Relaxed structures from a DFT study of an N vacancy near the interface of Si3N4 on the polar faces of GaN

They can include metastable forms and reference structures, such as a clean host or a free molecule. Learned potentials proposed many of the starting structures, and made any amorphous part.

A reaction's end (Ga75H22N145Si50, charge +2), relaxed in r2SCAN:
292
Lattice="11.4786 0 0 -0.4415 11.4701 0 -0.2932 -0.2245 23.9293" pbc="T T T"
H 7.355 10.392 0.04
N 10.194 1.239 0.438
N 0.043 6.626 0.621
N 9.205 4.411 0.692
N 7.009 1.953 0.779
N 3.866 2.735 0.849
N 0.785 3.585 0.841
N 6.149 4.981 0.758
N 3.08 5.804 0.844
N 10.588 9.643 0.803
N 1.737 0.454 0.851
N 8.336 7.366 0.931
N 5.302 8.105 0.896
N 2.223 8.895 0.851
N 4.423 11.183 0.927
N 7.483 10.424 1.039
Ga 8.763 2.512 1.259
Ga 0.442 1.694 1.373
Ga 5.722 3.18 1.435
Ga 4.773 6.282 1.422
Ga 1.821 7.062 1.395
Ga 10.159 7.859 1.396
Ga 0.888 10.205 1.412
Ga 9.3 10.982 1.357
Ga 3.388 0.949 1.53
Ga 2.605 4.123 1.483
Ga 10.969 4.877 1.46
Ga 7.866 5.573 1.469
Ga 3.965 9.361 1.514
Ga 6.667 0.308 1.613
Ga 7.038 8.63 1.569
N 0.38 1.755 3.342
N 8.814 2.514 3.267
N 10.129 7.862 3.338
N 9.258 10.951 3.321
N 3.499 0.969 3.449
N 5.683 3.267 3.379
N 2.595 4.021 3.413
N 10.989 4.839 3.364
N 7.896 5.561 3.382
N 4.838 6.332 3.383
N 1.72 7.107 3.364
N 3.943 9.387 3.424
N 0.846 10.141 3.376
N 6.588 0.216 3.498
N 7.032 8.629 3.468
Ga 1.699 0.465 4.021
Ga 10.117 1.254 4.011
Ga 7.046 2.029 4.024
Ga 0.828 3.52 4.018
Ga 9.23 4.278 3.998
Ga 6.123 5.046 4.031
Ga 3.049 5.824 4.004
Ga -0.026 6.614 4.034
Ga 8.373 7.344 4.035
Ga 2.151 8.879 4.039
Ga 10.566 9.659 4.004
Ga 3.925 2.759 4.058
Ga 5.258 8.097 4.07
Ga 7.507 10.423 4.06
Ga 4.37 11.172 4.094
N 9.228 4.28 5.941
N 1.702 0.468 5.979
N 10.109 1.235 5.967
N 7.026 2.004 5.967
N 3.92 2.757 5.995
N 0.826 3.518 5.964
N 6.129 5.042 5.965
N 3.038 5.815 5.956
N -0.05 6.591 5.972
N 8.358 7.35 5.967
N 5.244 8.104 5.996
N 2.149 8.887 5.979
N 10.549 9.657 5.953
N 7.478 10.418 5.991
N 4.36 11.171 6.023
Ga 6.579 0.216 6.62
Ga 3.461 0.977 6.638
Ga 0.394 1.741 6.641
Ga 8.784 2.503 6.612
Ga 5.687 3.259 6.617
Ga 2.59 4.034 6.614
Ga 10.994 4.796 6.598
Ga 7.898 5.559 6.573
Ga 4.8 6.309 6.608
Ga 1.727 7.096 6.602
Ga 10.118 7.886 6.611
Ga 7.019 8.627 6.595
Ga 3.912 9.378 6.625
Ga 0.828 10.161 6.638
Ga 9.239 10.921 6.631
N 10.996 4.793 8.547
N 7.886 5.568 8.505
N 4.795 6.293 8.549
N 1.723 7.093 8.538
N 7.002 8.629 8.53
N 6.555 0.198 8.574
N 3.453 0.974 8.588
N 0.396 1.73 8.609
N 8.767 2.499 8.556
N 5.674 3.242 8.559
N 2.583 4.022 8.566
N 10.114 7.91 8.556
N 3.901 9.361 8.558
N 0.827 10.157 8.603
N 9.223 10.915 8.583
Ga 9.209 4.304 9.133
Ga -0.05 6.604 9.133
Ga 8.338 7.356 9.122
Ga 5.24 8.085 9.143
Ga 10.094 1.23 9.208
Ga 6.999 1.981 9.2
Ga 3.904 2.756 9.222
Ga 0.837 3.518 9.242
Ga 6.134 5.023 9.161
Ga 3.019 5.804 9.194
Ga 2.142 8.863 9.22
Ga 7.451 10.399 9.191
Ga 4.324 11.146 9.177
Ga 1.716 0.45 9.293
Ga 10.554 9.685 9.284
N 8.336 7.376 11.036
N 10.063 1.239 11.146
N 9.189 4.336 11.056
N 6.138 4.986 11.109
N 3.002 5.797 11.138
N -0.068 6.634 11.053
N 5.241 8.046 11.077
N 4.272 11.094 11.114
N 6.989 1.953 11.169
N 3.896 2.758 11.179
N 0.82 3.525 11.238
N 2.145 8.831 11.172
N 7.427 10.39 11.157
N 1.725 0.434 11.288
N 10.555 9.746 11.314
Ga 10.952 4.864 11.634
Ga 6.475 0.145 11.716
Ga 8.769 2.558 11.695
Ga 7.864 5.621 11.707
Ga 4.791 6.25 11.693
Ga 10.081 7.904 11.706
Ga 6.99 8.587 11.697
Ga 3.929 9.281 11.742
Ga 3.502 0.969 11.848
Ga 5.671 3.221 11.776
Ga 1.672 7.048 11.785
Ga 0.346 1.713 11.856
Ga 2.593 4.05 11.903
Ga 9.121 10.994 11.861
Ga 0.926 10.1 11.993
H 0.194 1.525 13.395
N 6.057 -0.07 13.539
H 3.877 1.16 13.471
N 8.929 2.934 13.553
N 10.769 5.192 13.572
N 8.062 5.768 13.631
N 4.984 6.089 13.592
N 9.971 7.824 13.609
N 6.963 8.276 13.59
N 1.385 7.112 13.709
N 4.047 8.663 13.737
N 2.927 4.239 13.785
N 8.977 -0.027 13.935
N 5.553 3.129 13.855
N 1.564 9.799 13.934
H -0.031 4.535 13.98
H 6.521 3.359 14.107
Si 9.124 4.558 14.066
Si 8.378 7.411 14.125
H 4.252 9.606 14.107
Si -0.239 6.836 14.191
Si 5.479 7.593 14.181
Si 4.536 4.629 14.329
H 0.389 2.654 14.403
Si 2.375 8.312 14.446
Si 5.499 1.283 14.518
H 9.275 10.943 14.473
Si 6.908 11.152 14.617
Si 8.769 1.684 14.694
N 0.51 3.362 15.139
Si 2.151 3.841 15.233
Si 0.882 10.581 15.215
N 7.184 1.353 15.25
N 1.48 0.79 15.492
N 9.175 4.303 15.739
N 10.651 10.598 15.664
N 8.445 7.852 15.844
N 4.589 0.412 15.904
N 10.037 1.782 15.909
N 3.337 2.708 15.86
N 5.684 7.619 15.898
N 6.543 10.159 15.941
N -0.419 6.776 15.956
Si 10.558 3.391 16.14
N 4.676 4.814 16.064
N 2.781 7.96 16.137
Si -0.144 0.763 16.248
Si 2.976 1.144 16.284
H 9.003 5.085 16.353
N 1.926 5.212 16.359
Si 7.01 8.577 16.431
Si 9.784 7.577 16.847
N 1.298 10.009 16.841
Si 4.359 7.892 16.879
Si 5.193 10.822 16.908
H 6.374 2.025 17.045
Si 4.516 3.334 16.961
Si 0.409 5.629 16.952
Si 3.422 5.383 17.162
Si -0.34 10.161 17.27
N 4.193 9.514 17.535
N 11.063 4.171 17.568
Si 2.446 9.053 17.552
N 5.662 2.35 17.708
N 2.525 1.347 17.933
H 6.881 5.997 17.851
N 10.371 8.839 17.932
N -0.142 0.277 17.987
N 9.452 6.429 18.074
N 4.062 6.658 18.076
N 6.736 0.09 18.189
N 3.481 4.016 18.207
N 7.087 8.754 18.151
H 1.866 0.667 18.283
H 0.505 6.605 18.251
H 8.771 2.207 18.76
Si 7.988 5.976 18.82
Si 2.686 2.722 18.928
Si 7.305 10.363 18.87
Si 5.822 1.277 19.147
N 9.722 2.229 19.121
Si 10.149 3.91 19.055
N 1.841 8.694 19.171
Si 10.622 6.584 19.318
Si 10.37 0.668 19.398
N 8.457 4.437 19.404
N 8.935 10.671 19.445
Si 10.069 9.302 19.597
Si 6.543 8.114 19.714
Si 4.326 6.242 19.768
N 3.942 2.212 20.015
N 1.403 3.091 20.038
N -0.346 5.107 19.951
N 4.461 11.261 20.013
N 5.47 4.867 20.14
N 7.573 6.876 20.247
N 4.938 7.858 20.25
N 10.002 7.77 20.328
N 6.612 9.735 20.329
Si 1.589 10.058 20.329
N 6.452 2.434 20.368
N 2.621 6.047 20.421
Si 7.176 3.998 20.453
N -0.106 9.953 20.499
N 2.15 0.299 20.555
Si 4.947 3.337 20.736
Si 1.236 4.772 20.662
Si 3.775 0.708 20.791
Si 2.134 7.713 20.758
Si 4.68 9.626 20.79
N 10.997 0.946 21.132
Si 1.136 1.612 21.079
H -0.431 10.744 21.068
N 2.878 9.279 21.344
Si 8.762 7.359 21.479
N 0.764 7.492 21.896
H 0.231 8.361 21.853
Si 7.288 10.075 21.891
N 8.37 0.268 22.14
N 7.387 4.288 22.182
N 0.789 4.866 22.341
N 8.263 8.757 22.288
H 7.568 0.851 22.405
N 4.532 3.585 22.387
N 9.594 6.022 22.369
N 5.474 10.091 22.408
N 4.064 0.891 22.481
Si 9.822 1.257 22.516
N 10.148 3.046 22.506
H 5.475 6.083 22.535
N 1.694 2.303 22.558
Si -0.14 6.262 22.769
Si 8.994 4.396 22.856
Si 5.798 4.702 22.945
Si 3.416 2.411 23.076
Si 0.399 3.376 23.055
Si 4.438 11.116 23.22
H 10.22 9.407 23.713
H 7.997 7.284 23.85
H 5.04 7.937 23.807
H 1.97 8.674 23.757

A reaction's end (Ga75H22N145Si50, charge +2), relaxed in r2SCAN:
292
Lattice="11.4786 0 0 -0.4415 11.4701 0 -0.2932 -0.2245 23.9293" pbc="T T T"
H 7.349 10.416 0.037
N 10.201 1.23 0.447
N 0.05 6.613 0.627
N 9.212 4.404 0.696
N 7.015 1.947 0.788
N 6.154 4.974 0.761
N 10.593 9.635 0.805
N 1.744 0.445 0.862
N 3.873 2.724 0.859
N 0.791 3.574 0.853
N 3.086 5.795 0.855
N 8.342 7.361 0.919
N 5.305 8.096 0.899
N 2.228 8.886 0.856
N 4.434 11.173 0.932
N 7.489 10.42 1.035
Ga 8.77 2.506 1.26
Ga 0.448 1.685 1.38
Ga 5.728 3.173 1.44
Ga 4.779 6.275 1.424
Ga 1.825 7.054 1.397
Ga 10.165 7.849 1.392
Ga 0.892 10.195 1.414
Ga 9.306 10.975 1.358
Ga 3.397 0.937 1.535
Ga 2.61 4.114 1.487
Ga 10.974 4.869 1.464
Ga 7.872 5.568 1.466
Ga 3.97 9.354 1.517
Ga 6.674 0.302 1.619
Ga 7.044 8.625 1.559
N 0.384 1.75 3.349
N 8.818 2.511 3.272
N 10.131 7.857 3.337
N 9.261 10.947 3.324
N 5.687 3.264 3.385
N 2.598 4.015 3.419
N 10.992 4.835 3.37
N 7.899 5.558 3.382
N 4.841 6.328 3.387
N 1.724 7.103 3.369
N 3.946 9.383 3.428
N 0.848 10.136 3.381
N 6.592 0.212 3.505
N 3.504 0.964 3.455
N 7.036 8.626 3.463
Ga 1.703 0.46 4.022
Ga 10.12 1.25 4.013
Ga 7.05 2.027 4.026
Ga 0.831 3.516 4.021
Ga 9.233 4.276 3.999
Ga 6.127 5.043 4.032
Ga 3.052 5.82 4.005
Ga -0.024 6.61 4.035
Ga 8.376 7.341 4.033
Ga 2.155 8.875 4.041
Ga 10.569 9.654 4.004
Ga 3.929 2.755 4.061
Ga 5.263 8.094 4.068
Ga 7.511 10.419 4.059
Ga 4.373 11.167 4.097
N 9.229 4.281 5.945
N 1.704 0.469 5.983
N 10.109 1.235 5.971
N 7.027 2.004 5.972
N 3.921 2.757 5.999
N 0.827 3.517 5.969
N 6.13 5.041 5.969
N 3.039 5.814 5.96
N -0.049 6.591 5.976
N 8.359 7.35 5.968
N 5.246 8.104 5.997
N 2.15 8.886 5.983
N 10.55 9.657 5.955
N 7.479 10.417 5.993
N 4.362 11.171 6.027
Ga 6.58 0.217 6.621
Ga 3.462 0.978 6.64
Ga 0.394 1.741 6.643
Ga 8.784 2.503 6.613
Ga 5.687 3.259 6.619
Ga 2.591 4.034 6.615
Ga 10.995 4.796 6.6
Ga 7.898 5.559 6.573
Ga 4.801 6.309 6.607
Ga 1.729 7.095 6.602
Ga 10.118 7.886 6.61
Ga 7.02 8.628 6.594
Ga 3.914 9.378 6.624
Ga 0.828 10.161 6.636
Ga 9.239 10.922 6.631
N 7.884 5.571 8.508
N 1.722 7.096 8.542
N 7 8.634 8.531
N 6.555 0.204 8.577
N 3.451 0.979 8.592
N 0.394 1.734 8.613
N 8.765 2.503 8.56
N 5.671 3.244 8.564
N 2.582 4.025 8.569
N 10.996 4.796 8.552
N 4.794 6.295 8.55
N 10.112 7.914 8.559
N 3.9 9.366 8.559
N 0.825 10.162 8.604
N 9.221 10.921 8.585
Ga 9.207 4.307 9.133
Ga -0.052 6.608 9.132
Ga 8.335 7.36 9.117
Ga 5.237 8.088 9.14
Ga 10.092 1.236 9.211
Ga 6.997 1.986 9.204
Ga 3.901 2.761 9.229
Ga 0.837 3.52 9.245
Ga 6.131 5.026 9.161
Ga 3.019 5.805 9.195
Ga 2.14 8.869 9.215
Ga 7.448 10.404 9.192
Ga 4.324 11.152 9.177
Ga 1.714 0.455 9.293
Ga 10.552 9.691 9.28
N 8.33 7.383 11.033
N 9.188 4.343 11.06
N 6.134 4.991 11.11
N 2.999 5.8 11.142
N -0.071 6.64 11.057
N 5.235 8.05 11.075
N 4.269 11.104 11.114
N 10.058 1.249 11.152
N 6.985 1.964 11.175
N 3.888 2.768 11.189
N 0.819 3.53 11.244
N 2.141 8.842 11.17
N 7.422 10.399 11.159
N 1.72 0.442 11.285
N 10.549 9.754 11.315
Ga 10.953 4.864 11.627
Ga 6.47 0.155 11.72
Ga 8.763 2.567 11.703
Ga 7.859 5.627 11.7
Ga 4.789 6.255 11.695
Ga 10.072 7.914 11.691
Ga 6.983 8.596 11.692
Ga 3.927 9.293 11.731
Ga 5.664 3.229 11.784
Ga 1.677 7.058 11.771
Ga 3.496 0.976 11.856
Ga 0.343 1.717 11.861
Ga 2.587 4.058 11.925
Ga 9.114 11.004 11.863
Ga 0.921 10.112 11.988
H 0.191 1.523 13.4
N 6.052 -0.052 13.544
H 3.851 1.161 13.473
N 8.92 2.954 13.563
N 10.775 5.196 13.577
N 8.055 5.779 13.622
N 4.977 6.098 13.595
N 9.966 7.822 13.602
N 6.954 8.285 13.585
N 1.387 7.134 13.704
N 4.046 8.683 13.731
N 2.905 4.272 13.813
N 8.972 -0.013 13.935
N 5.538 3.14 13.866
N 1.551 9.818 13.933
H -0.034 4.533 14.005
H 6.505 3.376 14.116
Si 9.118 4.577 14.068
Si -0.237 6.829 14.125
Si 8.364 7.419 14.115
H 4.262 9.627 14.095
Si 5.47 7.602 14.179
Si 4.517 4.645 14.344
H 0.407 2.651 14.424
Si 2.384 8.344 14.433
Si 5.501 1.298 14.53
H 9.273 10.962 14.478
Si 6.904 11.165 14.621
Si 8.769 1.696 14.697
N 0.507 3.377 15.143
Si 0.863 10.598 15.215
N 7.184 1.366 15.255
Si 2.133 3.876 15.272
N 1.476 0.8 15.509
N 9.23 4.38 15.736
N 10.631 10.629 15.657
N 8.432 7.859 15.829
N 4.589 0.428 15.906
N 10.026 1.808 15.914
N 3.325 2.727 15.876
N 5.665 7.628 15.895
N 6.537 10.166 15.939
N -0.314 6.9 15.995
N 4.657 4.829 16.078
H 0.469 7.557 16.15
N 2.754 7.968 16.132
Si 10.565 3.415 16.151
Si -0.154 0.789 16.26
Si 2.976 1.159 16.289
H 9.002 5.113 16.393
N 1.885 5.215 16.443
Si 6.992 8.582 16.429
N 1.255 9.977 16.828
Si 9.723 7.613 16.89
Si 4.339 7.889 16.883
Si 5.191 10.831 16.915
Si 4.52 3.342 16.971
H 6.387 2.034 17.054
Si 3.406 5.378 17.199
Si 0.43 5.62 17.251
Si -0.376 10.185 17.268
N 4.177 9.522 17.518
N 11.039 4.1 17.618
Si 2.435 9.071 17.563
N 5.671 2.357 17.712
N 2.535 1.329 17.942
H 6.855 5.982 17.884
N 10.332 8.867 17.917
N -0.155 0.29 17.994
N 9.427 6.397 18.021
N 4.053 6.664 18.088
N 7.08 8.751 18.145
N 6.731 0.088 18.199
N 3.495 4.005 18.233
H 1.858 0.661 18.282
H 8.776 2.159 18.709
Si 7.997 5.96 18.818
Si 2.706 2.699 18.944
Si 7.307 10.355 18.878
Si 10.123 3.863 19.114
Si 5.812 1.282 19.16
N 9.676 2.186 19.184
Si 10.774 6.523 19.171
N 1.842 8.7 19.172
Si 10.359 0.642 19.428
N 8.444 4.417 19.402
N 8.942 10.64 19.457
Si 10.083 9.255 19.616
Si 6.558 8.097 19.717
Si 4.326 6.232 19.782
N 3.984 2.171 20.002
N -0.372 5.04 19.994
N 4.467 11.225 20.027
N 1.44 3.061 20.063
N 5.469 4.855 20.154
N 7.599 6.868 20.241
N 10.074 7.683 20.247
N 4.953 7.841 20.258
N 6.622 9.717 20.334
Si 1.594 10.041 20.345
N 6.46 2.423 20.384
N 2.62 6.033 20.428
Si 7.177 3.989 20.461
N -0.104 9.932 20.519
N 2.159 0.281 20.569
Si 4.954 3.321 20.747
Si 1.224 4.742 20.669
Si 3.787 0.677 20.803
Si 2.129 7.694 20.769
Si 4.693 9.602 20.806
N 11.009 0.929 21.148
Si 1.148 1.59 21.096
H -0.432 10.721 21.087
Si 8.84 7.332 21.422
N 2.884 9.252 21.354
N 0.776 7.481 21.922
H 0.237 8.346 21.875
Si 7.338 10.051 21.879
N 8.389 0.25 22.14
N 7.392 4.281 22.19
N 8.36 8.753 22.227
H 7.575 0.837 22.347
N 4.532 3.568 22.394
N 0.81 4.848 22.358
N 9.613 6.004 22.372
N 5.499 10.064 22.422
N 4.078 0.873 22.49
Si 9.833 1.246 22.525
N 10.156 3.032 22.518
H 5.472 6.071 22.539
N 1.7 2.278 22.578
Si -0.128 6.242 22.771
Si 9.004 4.389 22.857
Si 5.802 4.692 22.947
Si 3.422 2.392 23.086
Si 0.408 3.36 23.067
Si 4.461 11.097 23.224
H 10.219 9.396 23.714
H 8.017 7.264 23.835
H 5.038 7.93 23.809
H 1.974 8.663 23.762

A reaction's end (Ga75H22N145Si50, charge +2), relaxed in HSE06:
292
Lattice="11.4786 0 0 -0.4415 11.4701 0 -0.2932 -0.2245 23.9293" pbc="T T T"
H 7.352 10.394 0.042
N 10.196 1.239 0.438
N 0.043 6.628 0.613
N 9.207 4.412 0.688
N 7.01 1.951 0.792
N 3.868 2.734 0.847
N 0.787 3.585 0.837
N 6.151 4.981 0.755
N 10.589 9.645 0.812
N 1.739 0.454 0.87
N 3.08 5.804 0.864
N 8.339 7.369 0.932
N 5.304 8.105 0.904
N 2.223 8.895 0.857
N 4.427 11.18 0.921
N 7.483 10.424 1.038
Ga 8.764 2.512 1.258
Ga 0.443 1.697 1.374
Ga 5.724 3.18 1.436
Ga 4.776 6.282 1.425
Ga 1.819 7.062 1.398
Ga 10.16 7.859 1.4
Ga 0.888 10.205 1.421
Ga 9.298 10.981 1.36
Ga 3.394 0.949 1.531
Ga 2.605 4.12 1.484
Ga 10.971 4.878 1.454
Ga 7.868 5.574 1.466
Ga 3.966 9.361 1.517
Ga 6.668 0.305 1.617
Ga 7.04 8.63 1.574
N 0.379 1.756 3.343
N 8.815 2.515 3.268
N 10.129 7.861 3.341
N 9.257 10.951 3.324
N 3.502 0.968 3.45
N 5.684 3.268 3.38
N 2.595 4.018 3.414
N 10.989 4.84 3.36
N 7.897 5.56 3.38
N 4.84 6.331 3.386
N 1.719 7.107 3.367
N 3.944 9.387 3.427
N 0.846 10.141 3.383
N 6.588 0.214 3.502
N 7.033 8.628 3.473
Ga 1.701 0.466 4.019
Ga 10.117 1.254 4.012
Ga 7.046 2.029 4.023
Ga 0.828 3.52 4.018
Ga 9.231 4.279 3.997
Ga 6.125 5.046 4.033
Ga 3.049 5.823 4.002
Ga -0.026 6.612 4.036
Ga 8.373 7.342 4.037
Ga 2.152 8.879 4.043
Ga 10.566 9.659 4.008
Ga 3.926 2.758 4.059
Ga 5.259 8.097 4.072
Ga 7.507 10.423 4.064
Ga 4.371 11.171 4.097
N 9.228 4.28 5.941
N 1.703 0.468 5.979
N 10.108 1.234 5.968
N 7.026 2.003 5.968
N 3.92 2.756 5.996
N 0.826 3.517 5.964
N 6.13 5.041 5.967
N 3.038 5.814 5.956
N -0.05 6.59 5.974
N 8.358 7.348 5.97
N 5.245 8.103 5.999
N 2.149 8.885 5.982
N 10.548 9.656 5.956
N 7.478 10.416 5.995
N 4.361 11.169 6.025
Ga 6.579 0.215 6.622
Ga 3.461 0.976 6.639
Ga 0.394 1.74 6.64
Ga 8.784 2.502 6.611
Ga 5.687 3.258 6.617
Ga 2.591 4.033 6.613
Ga 10.993 4.795 6.599
Ga 7.898 5.558 6.575
Ga 4.799 6.308 6.608
Ga 1.727 7.093 6.602
Ga 10.117 7.884 6.613
Ga 7.019 8.626 6.598
Ga 3.913 9.377 6.627
Ga 0.828 10.16 6.637
Ga 9.239 10.92 6.633
N 10.995 4.791 8.548
N 7.885 5.566 8.508
N 1.722 7.09 8.54
N 7.001 8.628 8.533
N 6.555 0.197 8.576
N 3.453 0.971 8.589
N 0.395 1.729 8.607
N 8.766 2.498 8.556
N 5.674 3.24 8.559
N 2.583 4.021 8.565
N 4.795 6.29 8.55
N 10.113 7.908 8.558
N 3.901 9.359 8.56
N 0.825 10.155 8.602
N 9.222 10.914 8.585
Ga 9.208 4.302 9.133
Ga -0.051 6.602 9.134
Ga 8.337 7.354 9.123
Ga 5.239 8.082 9.145
Ga 10.094 1.23 9.205
Ga 6.998 1.98 9.2
Ga 3.903 2.754 9.221
Ga 0.837 3.517 9.24
Ga 6.133 5.021 9.162
Ga 3.019 5.802 9.195
Ga 2.141 8.861 9.218
Ga 7.449 10.398 9.194
Ga 4.325 11.143 9.18
Ga 1.715 0.447 9.29
Ga 10.553 9.682 9.283
N 8.334 7.373 11.037
N 10.062 1.238 11.145
N 9.19 4.333 11.058
N 6.137 4.981 11.11
N 3.001 5.796 11.14
N -0.07 6.631 11.055
N 5.24 8.041 11.08
N 4.274 11.089 11.117
N 6.988 1.953 11.168
N 3.894 2.755 11.178
N 0.821 3.525 11.235
N 2.143 8.829 11.172
N 7.425 10.388 11.162
N 1.723 0.43 11.28
N 10.552 9.742 11.314
Ga 10.952 4.861 11.633
Ga 6.473 0.146 11.719
Ga 8.768 2.555 11.695
Ga 7.864 5.618 11.706
Ga 4.791 6.245 11.696
Ga 10.078 7.9 11.707
Ga 6.988 8.583 11.699
Ga 3.926 9.276 11.739
Ga 0.349 1.711 11.847
Ga 5.666 3.216 11.774
Ga 1.67 7.047 11.786
Ga 3.5 0.963 11.851
Ga 2.594 4.048 11.903
Ga 9.121 10.993 11.853
Ga 0.925 10.099 11.988
H 0.2 1.522 13.393
N 6.061 -0.045 13.547
H 3.838 1.148 13.467
N 8.929 2.932 13.553
N 10.771 5.187 13.572
N 8.064 5.762 13.63
N 4.988 6.077 13.595
N 9.965 7.816 13.608
N 6.959 8.266 13.592
N 1.378 7.116 13.71
N 4.043 8.655 13.736
N 2.922 4.242 13.789
N 8.976 -0.02 13.943
N 5.547 3.119 13.866
N 1.562 9.799 13.936
H -0.033 4.533 13.985
H 6.512 3.356 14.113
Si 9.129 4.555 14.062
Si 8.373 7.402 14.125
H 4.251 9.593 14.108
Si -0.245 6.832 14.189
Si 5.475 7.584 14.18
Si 4.528 4.622 14.335
H 0.399 2.655 14.415
Si 2.371 8.313 14.446
Si 5.518 1.298 14.538
H 9.272 10.952 14.482
Si 6.908 11.163 14.624
Si 8.777 1.688 14.699
N 0.515 3.366 15.146
Si 2.152 3.852 15.242
Si 0.887 10.583 15.218
N 7.193 1.358 15.265
N 1.485 0.792 15.499
N 9.179 4.3 15.733
N 10.658 10.603 15.665
N 8.441 7.851 15.843
N 4.596 0.43 15.906
N 10.046 1.783 15.908
N 3.336 2.718 15.863
N 5.681 7.62 15.896
N 6.541 10.164 15.941
N -0.426 6.772 15.953
Si 10.56 3.393 16.137
N 4.665 4.816 16.069
N 2.781 7.961 16.138
Si -0.136 0.764 16.25
Si 2.98 1.153 16.287
H 9.004 5.077 16.35
N 1.917 5.215 16.374
Si 7.006 8.58 16.424
Si 9.78 7.575 16.843
N 1.299 10.01 16.84
Si 4.359 7.896 16.877
Si 5.194 10.829 16.908
Si 4.509 3.339 16.968
Si 0.393 5.629 16.953
H 6.365 2.023 17.054
Si 3.416 5.388 17.167
Si -0.337 10.161 17.269
Si 2.448 9.055 17.546
N 4.19 9.519 17.524
N 11.054 4.176 17.567
N 5.65 2.348 17.712
N 2.523 1.356 17.933
H 6.876 6.003 17.855
N 10.372 8.836 17.925
N -0.14 0.276 17.987
N 9.451 6.426 18.069
N 4.061 6.664 18.077
N 7.082 8.759 18.147
N 6.724 0.094 18.191
N 3.484 4.023 18.217
H 0.497 6.622 18.247
H 1.854 0.682 18.274
H 8.764 2.213 18.811
Si 7.988 5.978 18.819
Si 2.692 2.724 18.933
Si 7.298 10.366 18.865
N 9.73 2.235 19.123
Si 10.148 3.915 19.053
Si 5.805 1.281 19.151
N 1.844 8.697 19.165
Si 10.619 6.584 19.311
Si 10.374 0.669 19.399
N 8.458 4.44 19.406
N 8.933 10.673 19.435
Si 10.067 9.305 19.586
Si 6.542 8.117 19.709
Si 4.325 6.243 19.767
N -0.34 5.11 19.942
N 3.954 2.204 20.009
N 1.413 3.096 20.043
N 4.462 11.262 20.015
N 5.472 4.87 20.149
N 7.573 6.879 20.243
N 4.938 7.861 20.246
N 10.001 7.774 20.32
N 6.61 9.737 20.324
Si 1.593 10.06 20.319
N 6.451 2.442 20.363
N 2.623 6.051 20.417
N 2.149 0.302 20.549
Si 7.171 4.009 20.453
N -0.104 9.958 20.482
Si 4.951 3.335 20.738
Si 1.239 4.779 20.66
Si 2.137 7.718 20.743
Si 3.773 0.704 20.793
Si 4.68 9.628 20.786
N 11.002 0.946 21.134
Si 1.139 1.617 21.077
H -0.427 10.746 21.053
N 2.879 9.281 21.332
Si 8.762 7.361 21.471
H 0.215 8.349 21.806
N 0.76 7.49 21.873
Si 7.292 10.075 21.883
N 8.38 0.263 22.138
N 7.389 4.29 22.18
N 0.788 4.867 22.337
N 8.259 8.754 22.281
H 7.575 0.856 22.352
N 4.535 3.578 22.387
N 9.595 6.024 22.361
N 5.478 10.096 22.401
N 4.063 0.888 22.482
Si 9.829 1.256 22.521
N 10.15 3.044 22.51
H 5.471 6.076 22.532
N 1.697 2.304 22.557
Si -0.141 6.263 22.759
Si 8.997 4.397 22.853
Si 5.8 4.697 22.941
Si 3.417 2.408 23.075
Si 0.399 3.376 23.052
Si 4.445 11.118 23.216
H 10.225 9.408 23.724
H 5.043 7.937 23.816
H 1.966 8.676 23.765
H 8.005 7.292 23.853
